Relaxed surfaces of BaRuO3 (R-3m)

Miller indices refer to the conventional cell with roughly a = 5.8 Å, c = 21.6 Å. A slab's termination, or an adsorbate's site, needn't be the most stable one. Unless it was free, the lattice is the bulk crystal's, which may come from another functional.

A (10-11) slab with C added as an adsorbate (Ba6CO18Ru6, net moment 0.1 μB), relaxed in RPBE with the first 17 atoms held:
31
Lattice="5.8682 0 0 -2.9341 7.5368 0 0 0 24.6071" pbc="T T F"
O 2.934 0.235 6.785
Ba 2.934 7.385 6.96
O 0 2.697 7.866
Ba 2.934 2.747 7.928
O -1.386 5.446 8.07
O 1.386 5.446 8.07
Ru 0 6.854 8.5
O 1.467 0.572 9.126
O 4.401 0.572 9.126
Ru 0 4.34 9.126
Ru 0 1.838 9.703
O 1.354 3.263 10.176
O 4.514 3.263 10.176
O 0 5.944 10.36
Ba 2.934 5.897 10.505
O 0 1.143 11.602
Ba 2.934 1.143 11.602
O 2.934 4.358 12.628
Ba 0.002 3.948 12.755
O -1.477 6.755 13.178
O 1.48 6.756 13.18
Ru 0.002 0.587 13.581
O 1.479 1.912 13.87
O 4.391 1.911 13.87
Ru 2.936 5.647 14.029
Ru 2.935 2.912 14.918
O -1.662 4.539 15.04
O 1.664 4.54 15.039
O 2.939 7.267 15.333
Ba -0.001 6.804 15.492
C 2.935 2.203 16.422

A (10-11) slab with C added as an adsorbate (Ba6CO18Ru6, net moment 2.1 μB), relaxed in RPBE with the first 17 atoms held:
31
Lattice="5.8682 0 0 -2.9341 7.5368 0 0 0 24.6071" pbc="T T F"
O 2.934 0.235 6.785
Ba 2.934 7.385 6.96
O 0 2.697 7.866
Ba 2.934 2.747 7.928
O -1.386 5.446 8.07
O 1.386 5.446 8.07
Ru 0 6.854 8.5
O 1.467 0.572 9.126
O 4.401 0.572 9.126
Ru 0 4.34 9.126
Ru 0 1.838 9.703
O 1.354 3.263 10.176
O 4.514 3.263 10.176
O 0 5.944 10.36
Ba 2.934 5.897 10.505
O 0 1.143 11.602
Ba 2.934 1.143 11.602
Ba -0.076 4.016 12.518
O 2.877 3.921 12.752
O 1.576 6.635 13.014
O -1.611 6.612 13.217
Ru -0.082 0.531 13.61
O 4.309 1.767 14.091
Ru 2.868 5.402 14.166
Ru 2.71 2.926 14.414
O 1.463 1.53 14.479
O 1.266 4.325 14.761
Ba 0.01 6.881 15.343
O 2.741 7.051 15.328
C 3.773 4.449 15.587
O -1.558 4.425 16.657
